Relaxed structures from a DFT study of the reaction Ga (adatom) + In (top layer) → Ga (top layer) + In (adatom) (incorporation of an adatom) on clean InN(10-10)

They can include metastable forms and reference structures, such as a clean host or a free molecule. Learned potentials proposed many of the starting structures, and made any amorphous part.

A slab (GaH16In48N48, net moment 1 μB), relaxed in r2SCAN+rVV10 with the first 48 atoms held:
113
Lattice="14.1508 0 0 0 11.4112 0 0 0 22.5" pbc="T T F"
H 0 5.147 6
H 3.538 5.147 6
H 7.075 5.147 6
H 10.613 5.147 6
H 0 10.852 6
H 3.538 10.852 6
H 7.075 10.852 6
H 10.613 10.852 6
H 0 2.487 6.701
H 3.538 2.487 6.701
H 7.075 2.487 6.701
H 10.613 2.487 6.701
H 0 8.193 6.701
H 3.538 8.193 6.701
H 7.075 8.193 6.701
H 10.613 8.193 6.701
In 0 0 7.658
In 3.538 0 7.658
In 7.075 0 7.658
In 10.613 0 7.658
N 0 2.165 7.658
N 3.538 2.165 7.658
N 7.075 2.165 7.658
N 10.613 2.165 7.658
In 0 5.706 7.658
In 3.538 5.706 7.658
In 7.075 5.706 7.658
In 10.613 5.706 7.658
N 0 7.87 7.658
N 3.538 7.87 7.658
N 7.075 7.87 7.658
N 10.613 7.87 7.658
In 1.769 2.853 8.68
In 5.307 2.853 8.68
In 8.844 2.853 8.68
In 12.382 2.853 8.68
N 1.769 5.018 8.68
N 5.307 5.018 8.68
N 8.844 5.018 8.68
N 12.382 5.018 8.68
In 1.769 8.558 8.68
In 5.307 8.558 8.68
In 8.844 8.558 8.68
In 12.382 8.558 8.68
N 1.769 10.723 8.68
N 5.307 10.723 8.68
N 8.844 10.723 8.68
N 12.382 10.723 8.68
N 1.778 2.133 10.71
N 5.307 2.139 10.707
N 8.835 2.133 10.71
N 12.382 2.127 10.705
In 1.761 5.655 10.734
In 5.307 5.656 10.732
In 8.852 5.655 10.734
In 12.382 5.655 10.738
N 1.764 7.837 10.703
N 5.307 7.836 10.702
N 8.85 7.837 10.703
N 12.382 7.838 10.706
In 1.758 11.368 10.73
In 5.307 11.38 10.715
In 8.855 11.368 10.73
In 12.382 11.36 10.744
In 0 2.841 11.705
In 10.613 2.841 11.705
In 3.545 2.861 11.711
In 7.068 2.861 11.711
In 3.535 8.532 11.689
In 7.078 8.532 11.689
In 10.616 8.55 11.705
In 14.148 8.55 11.705
N -0.001 4.996 11.771
N 3.536 5.012 11.767
N 7.077 5.012 11.767
N 10.614 4.996 11.771
N 0.006 10.706 11.786
N 3.552 10.691 11.754
N 7.061 10.691 11.754
N 10.607 10.706 11.786
N 0.002 2.114 13.792
N 3.559 2.121 13.797
N 7.054 2.121 13.797
N 10.611 2.114 13.792
N 0.001 7.821 13.79
N 3.526 7.842 13.789
N 7.087 7.842 13.789
N 10.612 7.821 13.79
In 3.471 11.385 13.791
In 7.142 11.385 13.791
In 3.528 5.666 13.875
In 7.085 5.666 13.875
In 10.615 5.663 13.886
In 14.149 5.663 13.885
In 10.618 11.373 13.905
In 14.146 11.374 13.905
In 1.77 2.997 14.565
In 8.843 2.997 14.565
In 12.382 2.998 14.568
In 5.307 8.593 14.595
In 1.751 8.702 14.582
In 8.862 8.702 14.582
In 12.382 8.692 14.573
In 5.307 3.015 14.675
N 1.771 5.022 14.829
N 8.843 5.021 14.829
N 12.382 5.023 14.833
N 5.307 5.056 14.821
N 12.382 10.716 14.849
N 1.789 10.734 14.858
N 5.306 10.699 14.862
N 8.824 10.734 14.858
Ga 5.306 0.401 16.385

A slab (GaH16In48N48, net moment 1 μB), relaxed in r2SCAN+rVV10 with the first 48 atoms held:
113
Lattice="14.1508 0 0 0 11.4112 0 0 0 22.5" pbc="T T F"
H 0 5.147 6
H 3.538 5.147 6
H 7.075 5.147 6
H 10.613 5.147 6
H 0 10.852 6
H 3.538 10.852 6
H 7.075 10.852 6
H 10.613 10.852 6
H 0 2.487 6.701
H 3.538 2.487 6.701
H 7.075 2.487 6.701
H 10.613 2.487 6.701
H 0 8.193 6.701
H 3.538 8.193 6.701
H 7.075 8.193 6.701
H 10.613 8.193 6.701
In 0 0 7.658
In 3.538 0 7.658
In 7.075 0 7.658
In 10.613 0 7.658
N 0 2.165 7.658
N 3.538 2.165 7.658
N 7.075 2.165 7.658
N 10.613 2.165 7.658
In 0 5.706 7.658
In 3.538 5.706 7.658
In 7.075 5.706 7.658
In 10.613 5.706 7.658
N 0 7.87 7.658
N 3.538 7.87 7.658
N 7.075 7.87 7.658
N 10.613 7.87 7.658
In 1.769 2.853 8.68
In 5.307 2.853 8.68
In 8.844 2.853 8.68
In 12.382 2.853 8.68
N 1.769 5.018 8.68
N 5.307 5.018 8.68
N 8.844 5.018 8.68
N 12.382 5.018 8.68
In 1.769 8.558 8.68
In 5.307 8.558 8.68
In 8.844 8.558 8.68
In 12.382 8.558 8.68
N 1.769 10.723 8.68
N 5.307 10.723 8.68
N 8.844 10.723 8.68
N 12.382 10.723 8.68
N 1.769 2.135 10.709
N 5.286 2.127 10.697
N 8.865 2.127 10.698
N 12.382 2.135 10.708
In 5.271 5.674 10.705
In 8.88 5.674 10.705
N 1.773 7.83 10.709
N 5.304 7.845 10.708
N 8.847 7.845 10.708
N 12.378 7.83 10.709
In 1.766 11.361 10.739
In 5.287 11.361 10.73
In 8.863 11.361 10.73
In 12.385 11.361 10.739
In 1.775 5.651 10.759
In 12.376 5.651 10.759
N 7.076 4.957 11.638
In 0 2.842 11.712
In 7.075 2.801 11.652
In 3.531 2.853 11.707
In 10.621 2.853 11.706
In 0 8.544 11.71
In 3.533 8.544 11.72
In 10.618 8.544 11.72
In 7.075 8.594 11.672
N 7.075 10.736 11.748
N 0 4.998 11.793
N 3.564 5.011 11.838
N 10.587 5.011 11.838
N 0 10.701 11.772
N 3.533 10.701 11.779
N 10.618 10.701 11.778
In 7.073 5.718 13.597
N 7.074 2.128 13.749
N 0 2.117 13.799
N 3.543 2.141 13.801
N 10.609 2.141 13.8
N 0 7.819 13.8
N 3.561 7.814 13.819
N 7.075 7.847 13.757
N 10.59 7.814 13.819
In 0 5.668 13.912
In 0 11.366 13.888
In 3.531 11.382 13.886
In 7.075 11.38 13.857
In 10.62 11.382 13.885
In 3.589 5.67 13.969
In 10.563 5.67 13.967
In 8.832 2.963 14.548
In 1.76 2.995 14.592
In 5.319 2.968 14.55
In 12.392 2.995 14.592
In 1.772 8.696 14.581
In 5.314 8.738 14.571
In 8.837 8.739 14.571
In 12.379 8.696 14.581
N 1.772 10.724 14.828
N 12.379 10.724 14.828
N 5.314 10.762 14.826
N 8.837 10.763 14.825
N 1.794 5.024 14.855
N 5.499 5.025 14.93
N 8.653 5.023 14.928
N 12.357 5.024 14.855
Ga 7.096 5.258 16.424

A slab (GaH16In48N48, net moment 1 μB), relaxed in r2SCAN+rVV10 with the first 48 atoms held:
113
Lattice="14.1508 0 0 0 11.4112 0 0 0 22.5" pbc="T T F"
H 0 5.147 6
H 3.538 5.147 6
H 7.075 5.147 6
H 10.613 5.147 6
H 0 10.852 6
H 3.538 10.852 6
H 7.075 10.852 6
H 10.613 10.852 6
H 0 2.487 6.701
H 3.538 2.487 6.701
H 7.075 2.487 6.701
H 10.613 2.487 6.701
H 0 8.193 6.701
H 3.538 8.193 6.701
H 7.075 8.193 6.701
H 10.613 8.193 6.701
In 0 0 7.658
In 3.538 0 7.658
In 7.075 0 7.658
In 10.613 0 7.658
N 0 2.165 7.658
N 3.538 2.165 7.658
N 7.075 2.165 7.658
N 10.613 2.165 7.658
In 0 5.706 7.658
In 3.538 5.706 7.658
In 7.075 5.706 7.658
In 10.613 5.706 7.658
N 0 7.87 7.658
N 3.538 7.87 7.658
N 7.075 7.87 7.658
N 10.613 7.87 7.658
In 1.769 2.853 8.68
In 5.307 2.853 8.68
In 8.844 2.853 8.68
In 12.382 2.853 8.68
N 1.769 5.018 8.68
N 5.307 5.018 8.68
N 8.844 5.018 8.68
N 12.382 5.018 8.68
In 1.769 8.558 8.68
In 5.307 8.558 8.68
In 8.844 8.558 8.68
In 12.382 8.558 8.68
N 1.769 10.723 8.68
N 5.307 10.723 8.68
N 8.844 10.723 8.68
N 12.382 10.723 8.68
N 1.773 2.131 10.712
N 5.307 2.126 10.696
N 8.823 2.123 10.702
N 12.4 2.13 10.704
In 8.818 5.677 10.706
In 12.413 5.671 10.712
N 1.767 7.836 10.71
N 5.309 7.835 10.71
N 8.842 7.849 10.71
N 12.383 7.843 10.709
In 1.775 11.356 10.741
In 5.304 11.355 10.738
In 8.825 11.354 10.734
In 12.398 11.361 10.731
In 1.759 5.657 10.752
In 5.311 5.656 10.751
In 3.546 2.848 11.695
In 10.609 2.806 11.663
In 0.012 2.854 11.71
In 7.061 2.855 11.687
N 10.613 4.962 11.659
In 0.003 8.543 11.722
In 3.538 8.544 11.715
In 7.07 8.544 11.723
In 10.614 8.583 11.685
N 3.532 5 11.769
N 7.103 5.01 11.808
N 14.128 5.012 11.831
N 0.004 10.7 11.775
N 3.542 10.705 11.785
N 7.068 10.703 11.789
N 10.613 10.728 11.752
In 10.604 5.688 13.641
N 0.029 2.143 13.806
N 10.581 2.138 13.767
N 3.673 2.162 13.811
N 6.951 2.175 13.808
N 3.545 7.789 13.803
N 7.085 7.785 13.82
N 10.605 7.832 13.777
N 14.14 7.815 13.823
In 3.546 5.633 13.895
In 7.098 5.636 13.941
In 0.011 11.384 13.879
In 3.57 11.398 13.898
In 7.037 11.405 13.895
In 10.608 11.385 13.858
In 14.122 5.662 13.961
Ga 5.305 3.016 14.333
In 8.786 2.951 14.545
In 12.377 2.954 14.547
In 1.843 2.978 14.582
In 1.782 8.708 14.568
In 5.307 8.694 14.562
In 8.834 8.74 14.561
In 12.376 8.732 14.569
N 5.324 4.801 14.694
N 1.76 5.004 14.849
N 1.784 10.741 14.806
N 8.833 10.769 14.803
N 12.376 10.761 14.814
N 8.974 5.006 14.909
N 12.236 5.015 14.91
N 5.309 10.704 14.851
In 10.605 5.368 16.657

A slab (GaH16In48N48, net moment 1 μB), relaxed in r2SCAN+rVV10 with the first 48 atoms held:
113
Lattice="14.1508 0 0 0 11.4112 0 0 0 22.5" pbc="T T F"
H 0 5.147 6
H 3.538 5.147 6
H 7.075 5.147 6
H 10.613 5.147 6
H 0 10.852 6
H 3.538 10.852 6
H 7.075 10.852 6
H 10.613 10.852 6
H 0 2.487 6.701
H 3.538 2.487 6.701
H 7.075 2.487 6.701
H 10.613 2.487 6.701
H 0 8.193 6.701
H 3.538 8.193 6.701
H 7.075 8.193 6.701
H 10.613 8.193 6.701
In 0 0 7.658
In 3.538 0 7.658
In 7.075 0 7.658
In 10.613 0 7.658
N 0 2.165 7.658
N 3.538 2.165 7.658
N 7.075 2.165 7.658
N 10.613 2.165 7.658
In 0 5.706 7.658
In 3.538 5.706 7.658
In 7.075 5.706 7.658
In 10.613 5.706 7.658
N 0 7.87 7.658
N 3.538 7.87 7.658
N 7.075 7.87 7.658
N 10.613 7.87 7.658
In 1.769 2.853 8.68
In 5.307 2.853 8.68
In 8.844 2.853 8.68
In 12.382 2.853 8.68
N 1.769 5.018 8.68
N 5.307 5.018 8.68
N 8.844 5.018 8.68
N 12.382 5.018 8.68
In 1.769 8.558 8.68
In 5.307 8.558 8.68
In 8.844 8.558 8.68
In 12.382 8.558 8.68
N 1.769 10.723 8.68
N 5.307 10.723 8.68
N 8.844 10.723 8.68
N 12.382 10.723 8.68
N 1.774 2.135 10.713
N 5.304 2.117 10.696
N 8.844 2.122 10.713
N 12.381 2.142 10.715
In 1.779 5.659 10.727
In 5.31 5.66 10.733
In 8.847 5.66 10.735
In 12.366 5.652 10.734
N 1.788 7.837 10.7
N 5.307 7.845 10.709
N 8.844 7.845 10.71
N 12.364 7.831 10.699
In 1.803 11.373 10.712
In 12.35 11.38 10.709
In 5.301 11.352 10.755
In 8.846 11.352 10.759
In 3.551 2.847 11.7
In 7.067 2.844 11.694
In 10.604 2.843 11.723
In 0.005 2.882 11.688
In -0.001 8.506 11.662
In 7.075 8.546 11.716
In 3.545 8.554 11.71
In 10.608 8.554 11.709
N 0 10.663 11.653
N 0.001 5.026 11.757
N 3.536 4.999 11.755
N 7.081 4.997 11.751
N 10.608 4.998 11.779
N 3.517 10.716 11.841
N 7.072 10.706 11.803
N 10.636 10.713 11.827
In 0.007 11.401 13.628
N 0.034 2.13 13.78
N 10.6 2.116 13.824
N 3.651 2.151 13.824
N 6.945 2.153 13.811
N 0.009 7.836 13.766
N 3.545 7.81 13.801
N 7.066 7.789 13.801
N 10.609 7.84 13.805
In 3.556 5.638 13.872
In 7.063 5.625 13.875
In 0.009 5.667 13.87
In 10.599 5.665 13.892
In 7.044 11.4 13.919
In 10.644 11.379 13.949
In 3.531 11.405 13.964
Ga 5.304 3 14.33
In 1.78 8.68 14.544
In 1.829 3.012 14.565
In 8.782 2.977 14.574
In 12.388 3.014 14.566
In 5.316 8.699 14.569
In 8.82 8.706 14.576
In 12.389 8.672 14.553
N 5.304 4.788 14.665
N 1.775 5.035 14.82
N 8.835 5.004 14.824
N 12.389 5.04 14.815
N 8.845 10.739 14.833
N 1.642 10.745 14.9
N 5.287 10.709 14.877
N 12.528 10.735 14.906
In 0.003 11.135 16.645

A slab (GaH16In48N48, net moment 0.9 μB), relaxed in r2SCAN+rVV10 with the first 48 atoms held:
113
Lattice="14.1508 0 0 0 11.4112 0 0 0 22.5" pbc="T T F"
H 0 5.147 6
H 3.538 5.147 6
H 7.075 5.147 6
H 10.613 5.147 6
H 0 10.852 6
H 3.538 10.852 6
H 7.075 10.852 6
H 10.613 10.852 6
H 0 2.487 6.701
H 3.538 2.487 6.701
H 7.075 2.487 6.701
H 10.613 2.487 6.701
H 0 8.193 6.701
H 3.538 8.193 6.701
H 7.075 8.193 6.701
H 10.613 8.193 6.701
In 0 0 7.658
In 3.538 0 7.658
In 7.075 0 7.658
In 10.613 0 7.658
N 0 2.165 7.658
N 3.538 2.165 7.658
N 7.075 2.165 7.658
N 10.613 2.165 7.658
In 0 5.706 7.658
In 3.538 5.706 7.658
In 7.075 5.706 7.658
In 10.613 5.706 7.658
N 0 7.87 7.658
N 3.538 7.87 7.658
N 7.075 7.87 7.658
N 10.613 7.87 7.658
In 1.769 2.853 8.68
In 5.307 2.853 8.68
In 8.844 2.853 8.68
In 12.382 2.853 8.68
N 1.769 5.018 8.68
N 5.307 5.018 8.68
N 8.844 5.018 8.68
N 12.382 5.018 8.68
In 1.769 8.558 8.68
In 5.307 8.558 8.68
In 8.844 8.558 8.68
In 12.382 8.558 8.68
N 1.769 10.723 8.68
N 5.307 10.723 8.68
N 8.844 10.723 8.68
N 12.382 10.723 8.68
N 1.774 2.121 10.711
N 5.305 2.131 10.698
N 8.842 2.135 10.713
N 12.379 2.128 10.714
In 1.76 5.661 10.735
In 5.29 5.659 10.727
In 8.866 5.66 10.728
In 12.385 5.653 10.741
N 1.769 7.845 10.71
N 5.289 7.837 10.7
N 8.861 7.838 10.701
N 12.383 7.838 10.708
In 5.275 11.371 10.71
In 8.873 11.372 10.713
In 1.777 11.352 10.758
In 12.377 11.359 10.755
In 0.004 2.841 11.715
In 3.539 2.847 11.698
In 10.613 2.842 11.723
In 7.068 2.888 11.664
N 7.081 5.028 11.735
In 7.074 8.505 11.666
In 14.149 8.546 11.715
In 3.532 8.552 11.711
In 10.622 8.554 11.708
N 7.073 10.666 11.67
N 0.001 4.997 11.774
N 3.528 5 11.757
N 10.617 4.998 11.779
N 0 10.703 11.789
N 3.564 10.714 11.839
N 10.592 10.714 11.827
In 7.05 0.018 13.64
N 0.032 2.119 13.809
N 3.677 2.149 13.821
N 10.562 2.116 13.823
N 6.952 2.165 13.78
N 0.007 7.82 13.804
N 3.554 7.81 13.805
N 7.061 7.807 13.768
N 10.605 7.84 13.802
In 3.548 5.636 13.876
In 7.06 5.64 13.854
In 0.007 5.653 13.894
In 10.613 5.665 13.891
In 0.006 11.375 13.905
In 3.597 11.406 13.96
In 10.572 11.378 13.95
Ga 5.308 3.018 14.309
In 5.311 8.688 14.538
In 8.825 8.677 14.541
In 1.831 2.983 14.574
In 8.777 3.016 14.565
In 12.38 2.978 14.575
In 1.775 8.702 14.577
In 12.391 8.7 14.586
N 5.313 4.8 14.66
N 1.783 5.009 14.825
N 8.827 5.039 14.821
N 12.38 5.007 14.82
N 1.805 10.735 14.833
N 12.364 10.731 14.845
N 5.451 10.729 14.929
N 8.685 10.742 14.897
In 7.067 11.094 16.666

A slab (GaH16In48N48, net moment 0.9 μB), relaxed in r2SCAN+rVV10 with the first 48 atoms held:
113
Lattice="14.1508 0 0 0 11.4112 0 0 0 22.5" pbc="T T F"
H 0 5.147 6
H 3.538 5.147 6
H 7.075 5.147 6
H 10.613 5.147 6
H 0 10.852 6
H 3.538 10.852 6
H 7.075 10.852 6
H 10.613 10.852 6
H 0 2.487 6.701
H 3.538 2.487 6.701
H 7.075 2.487 6.701
H 10.613 2.487 6.701
H 0 8.193 6.701
H 3.538 8.193 6.701
H 7.075 8.193 6.701
H 10.613 8.193 6.701
In 0 0 7.658
In 3.538 0 7.658
In 7.075 0 7.658
In 10.613 0 7.658
N 0 2.165 7.658
N 3.538 2.165 7.658
N 7.075 2.165 7.658
N 10.613 2.165 7.658
In 0 5.706 7.658
In 3.538 5.706 7.658
In 7.075 5.706 7.658
In 10.613 5.706 7.658
N 0 7.87 7.658
N 3.538 7.87 7.658
N 7.075 7.87 7.658
N 10.613 7.87 7.658
In 1.769 2.853 8.68
In 5.307 2.853 8.68
In 8.844 2.853 8.68
In 12.382 2.853 8.68
N 1.769 5.018 8.68
N 5.307 5.018 8.68
N 8.844 5.018 8.68
N 12.382 5.018 8.68
In 1.769 8.558 8.68
In 5.307 8.558 8.68
In 8.844 8.558 8.68
In 12.382 8.558 8.68
N 1.769 10.723 8.68
N 5.307 10.723 8.68
N 8.844 10.723 8.68
N 12.382 10.723 8.68
N 1.775 2.132 10.713
N 5.289 2.118 10.686
N 8.858 2.124 10.704
N 12.386 2.136 10.711
In 5.275 5.679 10.705
In 8.878 5.676 10.707
N 1.773 7.836 10.71
N 8.843 7.848 10.71
N 12.378 7.83 10.709
N 5.304 7.851 10.711
In 1.769 11.356 10.742
In 5.291 11.354 10.73
In 8.858 11.354 10.735
In 12.386 11.36 10.737
In 1.768 5.657 10.751
In 12.376 5.651 10.757
In 7.066 2.806 11.643
N 7.078 4.96 11.642
In 0.006 2.846 11.715
In 3.542 2.852 11.692
In 10.62 2.855 11.704
In -0.001 8.542 11.714
In 3.532 8.549 11.723
In 10.617 8.539 11.723
In 7.074 8.585 11.688
N -0.001 5.002 11.791
N 3.555 5.008 11.804
N 10.588 5.012 11.831
N 0 10.699 11.769
N 3.538 10.71 11.792
N 7.072 10.733 11.766
N 10.618 10.696 11.772
In 7.072 5.67 13.628
N 0.033 2.12 13.803
N 10.592 2.138 13.795
N 3.688 2.192 13.818
N 6.941 2.17 13.772
N 0.009 7.82 13.808
N 3.558 7.784 13.815
N 7.073 7.807 13.776
N 10.582 7.813 13.825
In 3.569 0.004 13.9
In 3.572 5.632 13.932
In 0.003 5.661 13.914
In 0.004 11.369 13.881
In 7.037 11.405 13.874
In 10.621 11.381 13.874
In 10.565 5.659 13.963
Ga 5.324 3.012 14.317
In 8.785 2.928 14.523
In 1.824 2.973 14.581
In 12.397 2.984 14.582
In 1.787 8.712 14.569
In 5.308 8.715 14.556
In 8.825 8.75 14.563
In 12.379 8.693 14.578
N 5.432 4.818 14.78
N 1.789 5.001 14.842
N 12.36 5.012 14.846
N 1.791 10.746 14.804
N 5.312 10.723 14.849
N 12.381 10.725 14.817
N 8.823 10.781 14.798
N 8.687 4.986 14.909
In 7.018 5.183 16.626
